Relaxed crystal structures

RbEuNb2O6 (Fm-3m), relaxed in r2SCAN:
{"group": "Fm-3m", "cell": {"a": 8.067}, "sites": [["Rb", "4a", 0, 0, 0], ["Eu", "4b", 0.5, 0.5, 0.5], ["Nb", "8c", 0.25, 0.25, 0.25], ["O", "24d", 0, 0.25, 0.25]]}

EuNbO3 (Pm-3m), relaxed in r2SCAN:
{"group": "Pm-3m", "cell": {"a": 4.032}, "sites": [["Eu", "1a", 0, 0, 0], ["Nb", "1b", 0.5, 0.5, 0.5], ["O", "3c", 0, 0.5, 0.5]]}

EuNbO2N (Pmc21), relaxed in r2SCAN:
{"group": "Pmc2_1", "cell": {"a": 4.014, "b": 5.699, "c": 5.731}, "sites": [["Eu", "2a", 0, 0.756, 0.01], ["Nb", "2b", 0.5, 0.242, -0.0047], ["N", "2b", 0.5, 0.0331, 0.2503], ["O", "2b", 0.5, 0.5498, 0.1625], ["O", "2a", 0, 0.2741, 0.9637]]}

EuNbB4 (Cmmm), relaxed in r2SCAN:
{"group": "Cmmm", "cell": {"a": 7.638, "b": 9.746, "c": 3.669}, "sites": [["Eu", "4i", 0, 0.3025, 0], ["Nb", "4g", 0.1721, 0, 0], ["B", "4j", 0, 0.0926, 0.5], ["B", "4h", 0.3794, 0, 0.5], ["B", "8q", 0.2237, 0.1584, 0.5]]}

Li4EuNbN4 (P2/m), relaxed in r2SCAN:
{"group": "P2/m", "cell": {"a": 5.926, "b": 3.3, "c": 5.392, "beta": 89.29}, "sites": [["Nb", "1a", 0, 0, 0], ["Eu", "1e", 0.5, 0.5, 0], ["N", "2m", 0.2887, 0, 0.2252], ["N", "2n", 0.8516, 0.5, 0.2187], ["Li", "2m", 0.3086, 0, 0.6026], ["Li", "2n", 0.8508, 0.5, 0.6277]]}

EuNb2Si2C (P4/mmm), relaxed in r2SCAN:
{"group": "P4/mmm", "cell": {"a": 4.281, "c": 5.741}, "sites": [["Eu", "1a", 0, 0, 0], ["C", "1b", 0, 0, 0.5], ["Nb", "2e", 0, 0.5, 0.5], ["Si", "2h", 0.5, 0.5, 0.2074]]}

EuNb2B6 (P6/mmm), relaxed in r2SCAN:
{"group": "P6/mmm", "cell": {"a": 3.121, "c": 10.916}, "sites": [["Eu", "1a", 0, 0, 0], ["Nb", "2e", 0, 0, 0.3506], ["B", "4h", "1/3", "2/3", 0.1956], ["B", "2d", "1/3", "2/3", 0.5]]}

EuB2 (P6/mmm), relaxed in r2SCAN:
{"group": "P6/mmm", "cell": {"a": 3.253, "c": 4.206}, "sites": [["Eu", "1a", 0, 0, 0], ["B", "2d", "1/3", "2/3", 0.5]]}

EuNbB4 (P6/mmm), relaxed in r2SCAN:
{"group": "P6/mmm", "cell": {"a": 3.129, "c": 7.616}, "sites": [["Eu", "1a", 0, 0, 0], ["Nb", "1b", 0, 0, 0.5], ["B", "4h", "1/3", "2/3", 0.2817]]}

EuZrNbB6 (P6mm), relaxed in r2SCAN:
{"group": "P6mm", "cell": {"a": 3.154, "c": 11.115}, "sites": [["Eu", "1a", 0, 0, 0], ["Nb", "1a", 0, 0, 0.342], ["Zr", "1a", 0, 0, 0.6477], ["B", "2b", "1/3", "2/3", 0.192], ["B", "2b", "1/3", "2/3", 0.4898], ["B", "2b", "1/3", "2/3", 0.8065]]}

EuScNbB6 (P6mm), relaxed in r2SCAN:
{"group": "P6mm", "cell": {"a": 3.13, "c": 11.206}, "sites": [["Eu", "1a", 0, 0, 0], ["Nb", "1a", 0, 0, 0.3435], ["Sc", "1a", 0, 0, 0.6512], ["B", "2b", "1/3", "2/3", 0.1952], ["B", "2b", "1/3", "2/3", 0.4938], ["B", "2b", "1/3", "2/3", 0.8056]]}

SrNbB4 (P6/mmm), no spin, relaxed in r2SCAN:
{"group": "P6/mmm", "cell": {"a": 3.133, "c": 7.892}, "sites": [["Sr", "1a", 0, 0, 0], ["Nb", "1b", 0, 0, 0.5], ["B", "4h", "1/3", "2/3", 0.2893]]}

EuNbVB6 (P6mm), relaxed in r2SCAN:
{"group": "P6mm", "cell": {"a": 3.079, "c": 10.651}, "sites": [["Eu", "1a", 0, 0, 0], ["Nb", "1a", 0, 0, 0.3618], ["V", "1a", 0, 0, 0.6536], ["B", "2b", "1/3", "2/3", 0.2026], ["B", "2b", "1/3", "2/3", 0.5169], ["B", "2b", "1/3", "2/3", 0.7972]]}
